Relaxed structures from a DFT study of interstitial H near the interface of nitrided SiO2 on the polar faces of 4H-SiC

They can include metastable forms and reference structures, such as a clean host or a free molecule. Learned potentials proposed many of the starting structures, and made any amorphous part.

A periodic cell (C166H7N26O124Si244, charge +1), relaxed in HSE06:
567
Lattice="10.6704 11.089 0 -11.524 11.089 0 -0.4669 -0.38 26.8402" pbc="T T T"
C -3.536 11.789 0.561
C 7.564 11.787 0.56
C 3.29 7.292 0.706
C 0.206 7.945 0.698
C -9.492 13.148 0.73
C 1.606 13.15 0.73
C 2.862 18.379 0.704
C -0.221 19.031 0.693
C -0.966 2.937 0.819
C -4.76 6.516 0.765
C -1.393 14.027 0.819
C -5.185 17.604 0.764
C 1.216 5.058 0.885
N -2.723 8.786 0.911
N 8.375 8.784 0.912
N -5.691 9.565 0.893
N 5.407 9.565 0.893
N -0.552 10.969 0.92
N 10.546 10.967 0.92
N -6.516 12.464 0.95
N 4.581 12.465 0.948
C 0.789 16.146 0.885
N -1.848 5.822 1.032
N -8.646 10.247 0.964
N 2.452 10.248 0.965
N -4.427 14.695 0.995
N 6.67 14.695 0.995
N -7.329 15.372 0.998
N 3.769 15.372 0.998
N -2.275 16.91 1.032
Si -6.071 7.853 1.3
Si 5.029 7.853 1.3
Si 1.993 8.549 1.347
Si -1.051 9.287 1.312
Si -3.994 10.007 1.271
Si 7.105 10.006 1.273
Si -1.794 12.223 1.324
Si 9.305 12.22 1.323
Si 1.565 19.636 1.346
Si -1.476 20.373 1.312
Si 0.767 3.33 1.44
Si -2.321 4.134 1.449
Si 2.948 5.516 1.441
Si -3.051 7.076 1.418
Si -6.958 10.756 1.383
Si 4.141 10.757 1.381
Si -9.945 11.41 1.374
Si 1.152 11.413 1.373
Si -4.841 12.99 1.369
Si 6.257 12.989 1.366
Si -7.763 13.676 1.381
Si 3.335 13.677 1.382
Si 0.34 14.42 1.442
Si 2.52 16.605 1.442
Si -3.477 18.163 1.42
Si -0.16 6.248 1.482
Si -2.747 15.223 1.45
Si -5.68 15.865 1.452
Si 5.416 15.865 1.453
Si -0.587 17.336 1.483
C -6.106 7.772 3.213
C 4.995 7.772 3.212
C 1.992 8.496 3.244
C -0.972 9.238 3.224
C -3.97 10.029 3.198
C 7.129 10.028 3.2
C -1.84 12.222 3.227
C 9.257 12.219 3.226
C 1.564 19.584 3.243
C -1.398 20.325 3.224
C 0.746 3.331 3.308
C -2.266 4.085 3.316
C 2.883 5.564 3.309
C -0.12 6.286 3.334
C -3.12 7.056 3.293
C -6.956 10.732 3.267
C 4.142 10.733 3.266
C -9.945 11.465 3.263
C 1.152 11.468 3.263
C -4.814 12.944 3.259
C 6.284 12.943 3.256
C -7.81 13.678 3.275
C 3.287 13.679 3.276
C 0.32 14.421 3.308
C -2.692 15.175 3.316
C -5.667 15.916 3.317
C 5.429 15.916 3.317
C 2.456 16.652 3.309
C -0.547 17.375 3.334
C -3.546 18.144 3.294
Si -2.262 10.488 3.85
Si 0.299 1.6 3.89
Si 2.455 3.827 3.919
Si -0.55 4.559 3.928
Si -3.543 5.327 3.927
Si 4.586 6.063 3.911
Si 1.591 6.786 3.913
Si -1.409 7.538 3.91
Si -4.402 8.3 3.865
Si 6.699 8.297 3.87
Si -7.39 9.004 3.873
Si 3.712 9.005 3.869
Si 0.722 9.74 3.877
Si 8.838 10.483 3.854
Si -5.249 11.229 3.888
Si 5.85 11.228 3.888
Si -8.238 11.957 3.902
Si 2.86 11.958 3.901
Si -0.127 12.693 3.893
Si -3.117 13.441 3.9
Si 7.98 13.437 3.895
Si -6.097 14.177 3.908
Si 5 14.177 3.908
Si 2.027 14.917 3.923
Si -0.976 15.648 3.933
Si -3.967 16.417 3.932
Si 4.155 17.151 3.915
Si 1.163 17.874 3.918
Si -1.835 18.625 3.915
Si 0.295 20.825 3.882
C 0.298 1.6 5.78
C 2.448 3.832 5.802
C -0.549 4.567 5.811
C -3.542 5.323 5.807
C 4.584 6.064 5.797
C 1.587 6.79 5.808
C -1.411 7.537 5.801
C -4.408 8.285 5.771
C 6.695 8.281 5.778
C -7.389 9.003 5.78
C 3.715 9.004 5.775
C 0.727 9.736 5.775
C -2.266 10.482 5.755
C 8.835 10.476 5.761
C -5.251 11.227 5.788
C 5.849 11.225 5.789
C -8.236 11.961 5.796
C 2.863 11.961 5.795
C -0.128 12.695 5.785
C -3.114 13.439 5.792
C 7.983 13.433 5.786
C -6.093 14.182 5.798
C 5.005 14.18 5.796
C 2.021 14.922 5.806
C -0.976 15.656 5.811
C -3.967 16.412 5.812
C 4.153 17.151 5.801
C 1.16 17.878 5.806
C -1.837 18.624 5.801
C 0.299 20.823 5.78
Si 0.736 3.323 6.394
Si -2.27 4.074 6.392
Si 2.884 5.561 6.401
Si -0.129 6.303 6.4
Si -3.129 7.053 6.402
Si -6.107 7.783 6.418
Si 4.997 7.783 6.417
Si 2.015 8.517 6.407
Si -0.985 9.266 6.394
Si -3.972 10 6.403
Si 7.128 9.996 6.408
Si -6.958 10.727 6.414
Si 4.142 10.729 6.413
Si -9.943 11.455 6.399
Si 1.154 11.46 6.398
Si -1.836 12.2 6.393
Si 9.262 12.193 6.392
Si -4.818 12.948 6.418
Si 6.278 12.946 6.417
Si -7.796 13.686 6.413
Si 3.3 13.688 6.413
Si 0.309 14.423 6.411
Si -2.691 15.172 6.409
Si -5.671 15.911 6.423
Si 5.422 15.91 6.422
Si 2.448 16.65 6.418
Si -0.555 17.391 6.412
Si -3.545 18.137 6.421
Si 1.579 19.599 6.424
Si -1.407 20.344 6.413
C -1.409 1.1 8.274
C 0.734 3.321 8.276
C -2.277 4.073 8.265
C -5.25 4.819 8.313
C 2.891 5.562 8.28
C -0.134 6.307 8.312
C -3.13 7.052 8.295
C -6.108 7.777 8.31
C 4.992 7.776 8.311
C -9.093 8.509 8.322
C 2.019 8.518 8.305
C -0.987 9.273 8.288
C -3.973 9.995 8.299
C 7.126 9.992 8.303
C -6.959 10.726 8.311
C 4.141 10.726 8.312
C -9.94 11.45 8.282
C 1.157 11.452 8.281
C -1.837 12.194 8.274
C 6.278 12.948 8.309
C -4.82 12.951 8.308
C -7.793 13.691 8.295
C 3.307 13.691 8.293
C 0.309 14.424 8.293
C -2.698 15.177 8.281
C -5.676 15.909 8.313
C 2.451 16.649 8.296
C -0.561 17.396 8.289
C -3.544 18.133 8.314
C -1.406 20.347 8.306
Si 1.197 5.055 8.827
Si -1.006 2.829 8.859
Si -3.973 3.586 8.936
Si -1.882 5.789 8.865
Si -4.836 6.546 8.941
Si 3.293 7.278 8.95
Si 0.306 8.074 8.881
Si -2.691 8.776 8.928
Si -5.68 9.494 8.943
Si 5.421 9.494 8.946
Si -11.641 10.978 8.932
Si -0.545 10.993 8.931
Si -3.539 11.719 8.931
Si 7.558 11.714 8.932
Si -6.527 12.452 8.938
Si 4.57 12.454 8.938
Si -9.488 13.159 8.889
Si 1.609 13.168 8.886
Si -1.432 13.928 8.863
Si -4.392 14.68 8.935
Si -7.373 15.411 8.949
Si 3.716 15.414 8.949
Si 0.737 16.184 8.888
Si -2.256 16.892 8.931
Si -5.25 17.634 8.944
Si -0.136 19.108 8.95
Si -3.112 19.859 8.938
Si -7.812 7.277 8.954
Si -8.667 10.231 8.952
Si 2.435 10.242 8.953
C -1.011 2.832 10.712
C 1.19 5.082 10.702
C 1.62 13.152 10.746
C -1.44 13.922 10.711
C 0.74 16.195 10.748
C -3.952 3.598 10.833
C -1.86 5.792 10.783
C -4.818 6.545 10.839
C 0.288 8.056 10.807
C -2.683 8.78 10.824
C -5.684 9.482 10.842
C 5.412 9.481 10.846
C -11.633 10.989 10.836
C -0.537 10.988 10.839
C -3.537 11.722 10.827
C 7.56 11.72 10.829
C -6.535 12.455 10.832
C 4.565 12.454 10.832
C -9.487 13.161 10.755
C -4.388 14.685 10.828
C -2.252 16.888 10.832
C -5.251 17.632 10.84
C -3.111 19.867 10.831
Si -0.129 6.3 10.906
C -7.817 7.267 10.859
C 3.277 7.266 10.861
C -8.674 10.227 10.861
C 2.421 10.222 10.867
C -7.384 15.42 10.861
C 3.724 15.416 10.857
C -0.148 19.104 10.857
Si 0.305 14.422 11.139
Si 0.719 3.323 11.164
Si -1.391 1.133 11.433
Si -2.225 4.049 11.446
Si -3.114 7.062 11.435
Si -3.984 10.004 11.45
Si -1.818 12.235 11.433
Si -4.827 12.962 11.438
Si 6.272 12.959 11.439
Si -2.659 15.152 11.435
Si -3.533 18.135 11.433
Si -5.23 4.821 11.483
Si 2.85 5.548 11.504
Si -6.115 7.751 11.49
Si 4.989 7.751 11.495
Si -9.114 8.492 11.482
Si 1.998 8.49 11.493
Si -0.995 9.287 11.475
Si 7.118 9.996 11.453
Si -6.959 10.725 11.458
Si 4.141 10.726 11.461
Si -9.935 11.476 11.498
Si 1.162 11.483 11.504
Si -7.822 13.688 11.464
Si 3.278 13.689 11.461
Si -5.658 15.91 11.479
Si 2.418 16.628 11.49
Si -0.548 17.363 11.487
Si -1.407 20.366 11.473
H -0.068 6.08 12.697
C 0.718 3.362 12.893
C 0.307 14.415 12.862
C -1.37 1.167 13.328
C -3.087 7.055 13.298
C -3.988 10.008 13.334
C 7.106 10.008 13.337
C -6.96 10.709 13.346
C 4.133 10.711 13.348
C -1.797 12.258 13.329
C -4.842 12.972 13.305
C 6.254 12.972 13.306
C -3.526 18.147 13.296
C -2.187 4.048 13.366
C -5.185 4.832 13.397
C 2.813 5.5 13.447
C -6.129 7.718 13.408
C 4.964 7.72 13.418
C -9.13 8.48 13.364
C 1.956 8.468 13.38
C -0.984 9.301 13.384
C -7.839 13.699 13.369
C 3.261 13.701 13.367
C -2.621 15.136 13.351
C -5.618 15.918 13.391
C 2.398 16.588 13.425
C -0.556 17.338 13.438
C -1.414 20.4 13.38
C -9.93 11.499 13.477
C 1.163 11.503 13.488
C -0.141 6.22 13.794
Si 0.364 1.819 13.881
Si -2.696 2.349 13.92
Si 2.211 3.721 13.899
Si -3.427 5.331 13.935
Si -7.416 8.979 13.922
Si 3.681 8.986 13.932
Si 8.8 10.55 13.942
Si -2.299 10.558 13.941
Si 5.825 11.249 13.945
Si -5.271 11.251 13.942
Si -0.07 12.929 13.888
Si -3.119 13.446 13.92
Si 1.782 14.824 13.88
Si -0.801 15.469 13.891
Si -3.856 16.42 13.92
Si -0.385 4.32 14.027
Si -1.45 7.608 14.028
Si -4.404 8.264 13.961
Si 6.7 8.263 13.967
Si -8.188 11.972 13.999
Si 2.907 11.98 14.003
Si -6.102 14.214 13.991
Si 4.993 14.217 13.992
Si -1.846 18.67 13.953
Si -6.546 5.959 14.055
Si 4.559 5.958 14.059
Si -10.38 9.736 14.06
Si 0.716 9.744 14.073
Si 1.138 17.819 14.08
Si 1.612 6.739 14.188
C 0.741 3.22 15.215
C 0.306 14.386 15.176
H -4.384 8.252 15.439
H 6.712 8.259 15.446
O -3.102 5.47 15.54
O -7.612 8.937 15.542
O -3.559 16.546 15.529
O -2.709 2.189 15.558
O 3.478 8.972 15.553
O -2.549 10.743 15.572
O 8.543 10.742 15.572
O -7.884 12.058 15.62
O 3.212 12.064 15.624
O -3.137 13.279 15.557
O 4.554 5.669 15.693
N -1.634 7.829 15.722
N -5.226 11.502 15.681
N 5.868 11.507 15.685
N -6.151 14.192 15.749
O 4.128 16.766 15.694
N -2.017 18.87 15.663
N 0.725 9.438 15.816
N 4.946 14.198 15.75
N 0.312 20.514 15.802
N 1.7 6.831 15.945
N 1.206 17.884 15.855
Si -3.606 11.847 16.188
Si 7.49 11.845 16.191
H 0.743 3.147 16.3
Si -8.966 8.436 16.281
Si 2.137 8.496 16.331
Si -6.47 12.555 16.289
Si 4.625 12.562 16.292
H 0.29 14.357 16.264
Si -2.529 17.413 16.426
Si -2.095 6.341 16.461
O -0.703 5.486 16.704
Si -0.627 8.812 16.726
Si -6.505 15.582 16.737
Si 4.591 15.589 16.737
O -1.158 16.537 16.688
Si -1.04 19.867 16.69
Si 0.632 6.297 17.221
Si 0.187 17.348 17.175
O -4.962 5.179 17.707
O 0.035 7.721 17.741
O -5.394 16.269 17.705
O -3.295 17.861 17.744
O -0.394 18.775 17.712
O -2.858 6.749 17.789
O -8.511 8.431 17.806
O -3.615 11.959 17.764
O 7.481 11.959 17.768
O -7.593 15.019 17.839
O 3.506 15.029 17.843
O -1.729 20.795 17.817
O 2.572 8.57 17.854
O -1.318 9.734 17.852
O -6.625 12.605 17.902
O 4.469 12.613 17.905
Si -4.216 6.337 18.547
Si -4.638 17.439 18.522
O 1.165 5.69 18.642
O 0.73 16.75 18.602
O -5.125 7.666 18.711
O 5.972 7.676 18.694
O 0.268 0.672 18.837
O -0.096 11.755 18.834
Si -7.529 13.672 18.754
Si 3.586 13.69 18.768
O -9.015 13.078 18.947
O 2.105 13.107 19.009
Si -1.064 10.516 19.239
Si -1.507 21.565 19.216
Si -8.632 8.862 19.341
O -5.036 10.328 19.319
O 6.021 10.341 19.316
Si -3.895 11.484 19.273
Si 7.196 11.465 19.271
Si 2.477 8.9 19.417
O -9.039 10.425 19.354
O 2.119 10.47 19.52
Si -9.807 11.835 19.563
Si 1.312 11.869 19.63
Si -5.557 8.839 19.744
Si 5.549 8.836 19.745
O 8.567 10.81 19.766
O -2.496 10.909 19.792
O -4.074 16.895 19.925
O -3.657 5.794 19.953
O -7.15 8.795 19.964
O 3.964 8.753 20.011
Si 0.258 17.469 20.022
O -0.953 6.226 20.142
Si 0.683 6.404 20.059
O 1.43 7.865 20.108
O -4.134 12.829 20.128
O 7.01 12.81 20.141
O -1.377 17.294 20.119
O 1.006 18.93 20.074
O -6.916 13.869 20.225
O 4.232 13.898 20.223
O -0.372 9.855 20.583
O -0.799 20.918 20.561
Si -2.285 5.509 20.765
Si -2.714 16.599 20.75
O -2.153 3.883 20.858
O -2.603 14.971 20.86
O 6.253 8.462 21.14
O -4.903 8.457 21.161
O -10.093 11.961 21.164
O 0.947 12.022 21.213
Si -3.159 2.7 21.34
Si -3.619 13.795 21.334
O 1.194 5.681 21.415
O 0.769 16.764 21.393
Si -6.404 13.7 21.745
Si 4.723 13.707 21.748
Si -10.878 10.689 21.828
Si 0.201 10.717 21.857
O -4.989 14.476 21.89
O 6.144 14.468 21.902
O -2.523 6.106 22.237
O -3.482 10.404 22.152
O 7.628 10.421 22.171
O -6.085 12.167 22.179
O 5.025 12.167 22.168
O -2.953 17.209 22.218
O -2.434 1.836 22.504
Si -4.487 9.204 22.512
Si 6.631 9.208 22.503
O -2.899 12.916 22.491
O -0.554 0.063 22.776
O -9.829 9.925 22.798
O 1.268 9.949 22.805
O -1.009 11.147 22.809
O -7.541 14.211 22.755
O 3.583 14.213 22.758
Si 1.296 5.786 23.018
Si -2.569 11.415 23.004
Si 8.561 11.422 23.011
Si 0.872 16.867 22.997
O 5.338 9.814 23.249
O -5.756 9.825 23.285
O -3.752 8.149 23.441
O 7.353 8.154 23.445
O 1.839 4.374 23.547
Si -3.364 6.598 23.502
O 2.343 6.924 23.469
Si 4.874 11.325 23.541
O 1.422 15.454 23.517
Si -3.785 17.691 23.492
O 1.915 18.005 23.461
Si -6.237 11.334 23.558
O -4.698 5.702 23.69
O -5.12 16.796 23.685
O -0.092 6.119 23.763
O -0.513 17.193 23.753
O -7.796 11.304 23.887
O 3.316 11.309 23.884
Si 3.189 3.665 24.041
Si 2.768 14.753 24.032
Si -9.062 10.361 24.163
Si 2.048 10.372 24.166
O -2.933 11.098 24.566
O 8.212 11.107 24.578
O -6.514 7.32 24.695
O 4.589 7.319 24.698
O 4.202 4.684 24.781
Si -5.807 5.867 24.84
Si 5.297 5.866 24.838
O -2.458 6.535 24.818
Si -8.109 7.525 24.8
Si 2.996 7.532 24.804
O 5.73 11.947 24.788
O -5.394 11.974 24.805
O 3.768 15.776 24.783
O -2.876 17.619 24.805
O -8.543 9.055 24.933
O 2.568 9.064 24.932
Si -0.973 6.049 25.116
O -10.011 11.23 25.133
O 1.1 11.234 25.14
O -8.874 13.632 25.076
O 2.224 13.637 25.07
Si -1.392 17.134 25.107
O -0.045 2.171 25.232
O -0.471 13.257 25.233
O -2.818 2.363 25.37
O -3.242 13.449 25.368
O -1.119 4.472 25.493
Si -3.928 11.958 25.525
Si 7.187 11.95 25.522
O -1.542 15.558 25.492
Si 1.431 1.659 25.69
Si 1.009 12.753 25.691
Si -1.358 2.912 25.841
Si -1.783 13.999 25.841
O 2.542 6.723 26.144
O -0.297 7.139 26.148
O 2.114 17.805 26.142
O -0.722 18.225 26.142
O -4.992 5.873 26.227
O -5.413 16.959 26.227
H 0.787 4.683 26.636
H 0.361 15.772 26.636
